Relaxed structures: In0.1875Ga0.8125As/In0.0625Al0.9375P on GaAs(001)

Each layer is strained to the substrate's lattice, and an alloy is one quasirandom cell.

A superlattice of the two layers (Al22As24Ga20In6P24), relaxed in r2SCAN:
96
Lattice="7.9917 0 0 0 7.9917 0 0 0 33.3865" pbc="T T T"
In 0 0 0.741
Ga 3.996 0 0.708
Ga 0 3.996 0.741
Ga 3.996 3.996 0.743
As 2.113 0 2.234
As 5.879 0 2.234
As 2.015 3.996 2.167
As 5.977 3.996 2.167
Ga 2.054 2.012 3.61
Ga 5.938 2.012 3.61
Ga 2.054 5.98 3.61
Ga 5.938 5.98 3.61
As 0 1.997 4.911
As 0 5.995 4.911
As 3.996 2.01 5.121
As 3.996 5.982 5.121
In 0 0 6.542
In 0 3.996 6.543
Ga 3.996 0 6.557
Ga 3.996 3.996 6.553
As 2.087 0 8.081
As 5.905 0 8.081
As 2.101 3.996 8.064
As 5.891 3.996 8.064
Ga 2.05 2.009 9.482
Ga 5.942 2.009 9.482
Ga 2.05 5.983 9.482
Ga 5.942 5.983 9.482
As 0 2.082 10.82
As 0 5.91 10.82
As 3.996 1.987 10.967
As 3.996 6.005 10.967
Ga 0 3.996 12.336
In 0 0 12.36
Ga 3.996 0 12.404
Ga 3.996 3.996 12.356
As 2.008 3.996 13.769
As 5.984 3.996 13.769
As 2.08 0 13.898
As 5.911 0 13.898
Ga 2.031 2.036 15.246
Ga 5.96 2.036 15.246
Ga 2.031 5.956 15.246
Ga 5.96 5.956 15.246
As 0 2.104 16.599
As 0 5.888 16.599
As 3.996 2.019 16.719
As 3.996 5.973 16.719
In 0 0 18.104
Al 3.996 0 18.125
Al 0 3.996 18.124
Al 3.996 3.996 18.153
P 2.091 0 19.536
P 5.901 0 19.536
P 1.99 3.996 19.467
P 6.001 3.996 19.467
Al 2.01 2.009 20.813
Al 5.982 2.009 20.813
Al 2.01 5.983 20.813
Al 5.982 5.983 20.813
P 0 1.996 22.119
P 3.996 2.009 22.139
P 0 5.995 22.119
P 3.996 5.983 22.139
Al 0 0 23.446
Al 3.996 0 23.449
Al 0 3.996 23.443
Al 3.996 3.996 23.446
P 1.997 0 24.771
P 5.995 0 24.771
P 2.008 3.996 24.753
P 5.983 3.996 24.753
Al 2.011 2.009 26.078
Al 5.98 2.009 26.078
Al 2.011 5.983 26.078
Al 5.98 5.983 26.078
P 3.996 1.987 27.424
P 0 2.091 27.35
P 0 5.901 27.35
P 3.996 6.004 27.424
Al 3.996 3.996 28.73
In 0 0 28.78
Al 3.996 0 28.778
Al 0 3.996 28.757
P 2.016 3.996 30.066
P 5.976 3.996 30.066
P 2.098 0 30.202
P 5.894 0 30.202
Al 2.028 2.037 31.441
Al 5.964 2.037 31.441
Al 2.028 5.955 31.441
Al 5.964 5.955 31.441
P 0 2.099 32.698
P 0 5.892 32.698
P 3.996 2.021 32.791
P 3.996 5.97 32.791
